Relaxed surfaces of Th2ZnCdAs2N2 (R-3m)

Miller indices refer to the conventional cell with roughly a = 4.1 Å, c = 65.1 Å. A slab's termination, or an adsorbate's site, needn't be the most stable one. Unless it was free, the lattice is the bulk crystal's, which may come from another functional.

A (0001) slab (4 As, 2 Cd, 4 N, 4 Th and 2 Zn atoms), relaxed in r2SCAN+rVV10:
16
Lattice="4.1118 0 0 -2.0559 3.5609 0 0 0 35.3943" pbc="T T F"
Zn 0 0 8.116
As 2.056 1.187 8.464
Th 0 2.374 10.724
N 0 0 11.262
N 0 2.374 13.051
Th 0 0 13.59
As 2.056 1.187 15.711
Cd 0 2.374 16.759
Cd 2.056 1.187 18.635
As 0 2.374 19.683
Th 0 0 21.804
N 2.056 1.187 22.343
N 0 0 24.133
Th 2.056 1.187 24.671
As 0 2.374 26.931
Zn 0 0 27.278

A (0001) slab (4 As, 2 Cd, 4 N, 4 Th and 2 Zn atoms), relaxed in r2SCAN+rVV10:
16
Lattice="4.1118 0 0 -2.0559 3.5609 0 0 0 35.3787" pbc="T T F"
Cd 0 0 7.981
As 2.056 1.187 8.812
Th 0 2.374 10.979
N 0 0 11.519
N 0 2.374 13.305
Th 0 0 13.847
As 2.056 1.187 16.013
Zn 0 2.374 16.761
Zn 2.056 1.187 18.618
As 0 2.374 19.366
Th 0 0 21.532
N 2.056 1.187 22.074
N 0 0 23.859
Th 2.056 1.187 24.4
As 0 2.374 26.567
Cd 0 0 27.398

A (01-18) slab (16 As, 8 Cd, 16 N, 16 Th and 8 Zn atoms), relaxed in r2SCAN+rVV10:
64
Lattice="4.1118 0 0 0 23.6286 0 0 0 27.3099" pbc="T T F"
Cd 0 6.217 7.934
As 2.056 4.587 8.035
N 0 0.239 8.25
As 0 8.873 8.305
N 0 12.327 8.276
As 2.056 16.725 8.53
Zn 0 18.026 8.46
Th 2.056 11.363 8.792
As 0 20.428 8.772
Th 2.056 22.937 8.822
Th 0 2.309 8.992
Th 0 14.358 9.116
Cd 2.056 7.877 9.539
Zn 2.056 19.486 9.747
N 2.056 1.445 9.836
N 2.056 13.468 9.897
Cd 2.056 4.822 10.701
Zn 2.056 16.591 11.048
N 2.056 10.788 11.134
N 2.056 22.452 11.179
As 0 3.442 11.792
Th 0 9.827 11.964
As 0 15.433 11.951
Th 0 21.494 11.977
As 2.056 7.369 12.083
As 2.056 18.964 12.139
Th 2.056 0.981 12.152
Th 2.056 12.931 12.176
Cd 0 5.982 12.887
Zn 0 17.836 12.912
N 0 11.935 12.967
N 0 23.619 12.987
N 0 9.328 14.323
N 0 21.011 14.343
Cd 0 3.336 14.423
Zn 0 15.111 14.397
Th 2.056 20.015 15.134
As 2.056 1.949 15.227
Th 2.056 8.337 15.158
As 2.056 13.982 15.17
Th 0 11.452 15.333
Th 0 23.12 15.346
As 0 17.513 15.359
As 0 5.876 15.517
N 2.056 10.495 16.131
N 2.056 22.159 16.176
Zn 2.056 16.356 16.262
Cd 2.056 4.496 16.609
N 2.056 19.479 17.413
N 2.056 7.873 17.474
Zn 2.056 13.461 17.563
Cd 2.056 1.441 17.771
Th 0 18.588 18.194
Th 0 7.009 18.318
Th 2.056 10.009 18.488
As 0 12.519 18.538
Th 2.056 21.583 18.518
As 2.056 16.221 18.78
Zn 0 14.921 18.85
As 0 0.445 19.005
N 0 20.62 19.034
N 0 9.079 19.06
As 2.056 4.731 19.275
Cd 0 3.101 19.376

A (0001) slab (8 As, 4 Cd, 8 N, 8 Th and 4 Zn atoms), relaxed in r2SCAN+rVV10 with the first 18 atoms held:
32
Lattice="4.1118 0 0 -2.0559 3.5609 0 0 0 57.0308" pbc="T T F"
Cd 0 2.374 16.758
Cd 2.056 1.187 18.636
As 0 2.374 19.681
Th 0 0 21.802
N 2.056 1.187 22.344
N 0 0 24.128
Th 2.056 1.187 24.67
As 0 2.374 26.839
Zn 0 0 27.584
Zn 0 2.374 29.447
As 0 0 30.192
Th 2.056 1.187 32.361
N 0 2.374 32.903
N 2.056 1.187 34.687
Th 0 2.374 35.229
As 0 0 37.35
Cd 2.056 1.187 38.395
Cd 0 0 40.273
Zn 0 0 8.116
As 2.056 1.187 8.464
Th 0 2.374 10.724
N 0 0 11.262
N 0 2.374 13.051
Th 0 0 13.59
As 2.056 1.187 15.711
As 2.056 1.187 41.319
Th 0 2.374 43.441
N 0 0 43.979
N 0 2.374 45.769
Th 0 0 46.307
As 2.056 1.187 48.567
Zn 0 2.374 48.915
